Relaxed structures from a DFT study of Sn on Rh's site at the coherent twin boundary on (111) in Rh (Fm-3m)

They can include metastable forms and reference structures, such as a clean host or a free molecule. Learned potentials proposed many of the starting structures, and made any amorphous part.

A guest at one site (Rh191Sn), relaxed in r2SCAN:
192
Lattice="8.0634 -4.6554 0 0 9.3109 0 0 0 35.1183" pbc="T T T"
Rh 4.032 -2.328 -0.002
Rh 6.702 -2.298 -0.002
Sn 0 0 -0.002
Rh 2.722 0 -0.002
Rh 5.376 0 -0.002
Rh 4.032 2.328 -0.002
Rh 6.702 2.298 -0.002
Rh 1.361 2.357 -0.002
Rh 0 4.655 -0.002
Rh 2.688 4.655 -0.002
Rh 5.341 4.655 -0.002
Rh 1.361 6.953 -0.002
Rh 5.378 -3.105 2.198
Rh 1.365 -0.788 2.237
Rh 4.036 -0.78 2.202
Rh 6.721 -0.77 2.202
Rh 5.369 1.55 2.202
Rh 0 1.576 2.237
Rh 2.685 1.55 2.198
Rh 1.342 3.886 2.202
Rh 4.027 3.875 2.202
Rh 6.699 3.867 2.237
Rh 0 6.21 2.198
Rh 2.694 6.205 2.202
Rh 6.719 -3.879 4.405
Rh 2.699 -1.558 4.418
Rh 5.381 -1.552 4.399
Rh 1.344 0.776 4.405
Rh 4.028 0.772 4.399
Rh 6.717 0.781 4.399
Rh 0 3.116 4.418
Rh 2.682 3.103 4.399
Rh 5.365 3.097 4.418
Rh 1.346 5.436 4.399
Rh 4.035 5.427 4.399
Rh 0 7.759 4.405
Rh 4.032 -2.328 6.585
Rh 6.719 -2.328 6.592
Rh 0 0 6.587
Rh 2.688 0.001 6.592
Rh 5.376 0 6.588
Rh 1.345 2.328 6.592
Rh 4.032 2.328 6.585
Rh 6.72 2.327 6.592
Rh 0 4.656 6.585
Rh 2.688 4.655 6.588
Rh 5.375 4.656 6.592
Rh 1.343 6.982 6.592
Rh 5.376 -3.104 8.785
Rh 1.344 -0.776 8.786
Rh 4.032 -0.776 8.788
Rh 6.72 -0.775 8.788
Rh 0 1.552 8.786
Rh 2.687 1.552 8.785
Rh 5.375 1.552 8.788
Rh 1.344 3.88 8.788
Rh 4.031 3.879 8.788
Rh 6.72 3.88 8.786
Rh 0 6.208 8.785
Rh 2.688 6.207 8.788
Rh 4.032 -2.328 10.985
Rh 6.72 -2.327 10.985
Rh 0 0 10.984
Rh 2.688 0 10.985
Rh 5.376 0 10.984
Rh 1.344 2.328 10.985
Rh 4.032 2.328 10.985
Rh 6.719 2.328 10.985
Rh 0 4.656 10.985
Rh 2.688 4.655 10.984
Rh 5.375 4.655 10.985
Rh 1.344 6.983 10.985
Rh 6.719 -3.879 13.169
Rh 2.688 -1.552 13.17
Rh 5.375 -1.552 13.169
Rh 1.344 0.776 13.169
Rh 4.032 0.776 13.169
Rh 6.719 0.776 13.169
Rh 0 3.104 13.17
Rh 2.688 3.104 13.169
Rh 5.376 3.104 13.17
Rh 1.344 5.431 13.169
Rh 4.032 5.431 13.169
Rh 0 7.759 13.169
Rh 5.376 -3.104 15.364
Rh 1.344 -0.776 15.364
Rh 4.032 -0.776 15.364
Rh 6.72 -0.776 15.364
Rh 0 1.552 15.364
Rh 2.687 1.552 15.364
Rh 5.375 1.552 15.364
Rh 1.344 3.88 15.364
Rh 4.032 3.879 15.364
Rh 6.72 3.88 15.364
Rh 0 6.208 15.364
Rh 2.688 6.207 15.364
Rh 4.032 -2.328 17.557
Rh 6.72 -2.328 17.557
Rh 0 0 17.557
Rh 2.688 0 17.557
Rh 5.376 0 17.557
Rh 1.344 2.328 17.557
Rh 4.032 2.328 17.557
Rh 6.72 2.328 17.557
Rh 0 4.655 17.557
Rh 2.688 4.655 17.557
Rh 5.376 4.655 17.557
Rh 1.344 6.983 17.557
Rh 2.687 -1.552 19.75
Rh 0 3.103 19.75
Rh 5.376 3.104 19.75
Rh 6.72 -3.88 19.75
Rh 5.375 -1.552 19.75
Rh 1.344 0.776 19.75
Rh 4.032 0.776 19.75
Rh 6.72 0.776 19.75
Rh 2.688 3.103 19.75
Rh 1.344 5.431 19.75
Rh 4.032 5.432 19.75
Rh 0 7.759 19.75
Rh 5.376 -3.104 21.944
Rh 1.344 -0.776 21.944
Rh 4.032 -0.776 21.944
Rh 6.719 -0.776 21.944
Rh 0 1.552 21.944
Rh 2.688 1.552 21.944
Rh 5.375 1.552 21.944
Rh 1.344 3.88 21.944
Rh 4.032 3.879 21.944
Rh 6.719 3.879 21.944
Rh 0 6.207 21.944
Rh 2.688 6.207 21.944
Rh 4.032 -2.328 24.129
Rh 6.719 -2.328 24.129
Rh 0 0 24.13
Rh 2.688 0 24.129
Rh 5.376 0 24.13
Rh 1.344 2.328 24.129
Rh 4.032 2.328 24.129
Rh 6.72 2.327 24.129
Rh 0 4.655 24.129
Rh 2.688 4.655 24.13
Rh 5.375 4.656 24.129
Rh 1.344 6.983 24.129
Rh 6.72 -3.88 26.327
Rh 2.687 -1.552 26.329
Rh 5.375 -1.552 26.326
Rh 1.344 0.776 26.327
Rh 4.032 0.776 26.326
Rh 6.72 0.775 26.326
Rh 0 3.103 26.329
Rh 2.688 3.104 26.326
Rh 5.376 3.104 26.329
Rh 1.344 5.431 26.326
Rh 4.031 5.432 26.326
Rh 0 7.759 26.327
Rh 4.032 -2.328 28.529
Rh 6.72 -2.327 28.522
Rh 0 0 28.527
Rh 2.688 -0.001 28.522
Rh 5.376 0 28.526
Rh 1.343 2.329 28.522
Rh 4.032 2.328 28.529
Rh 6.719 2.328 28.522
Rh 0 4.655 28.529
Rh 2.688 4.655 28.526
Rh 5.375 4.655 28.522
Rh 1.345 6.983 28.522
Rh 5.365 -3.097 30.695
Rh 1.344 -0.776 30.708
Rh 4.028 -0.772 30.715
Rh 6.717 -0.781 30.715
Rh 0 1.552 30.708
Rh 2.699 1.558 30.695
Rh 5.381 1.552 30.715
Rh 1.346 3.874 30.715
Rh 4.035 3.884 30.715
Rh 6.719 3.879 30.708
Rh 0 6.195 30.695
Rh 2.682 6.208 30.715
Rh 6.699 -3.867 32.877
Rh 2.685 -1.55 32.916
Rh 5.369 -1.55 32.912
Rh 1.365 0.788 32.877
Rh 4.036 0.78 32.912
Rh 6.721 0.77 32.912
Rh 0 3.1 32.916
Rh 2.694 3.105 32.912
Rh 5.378 3.105 32.916
Rh 1.342 5.425 32.912
Rh 4.027 5.436 32.912
Rh 0 7.735 32.877
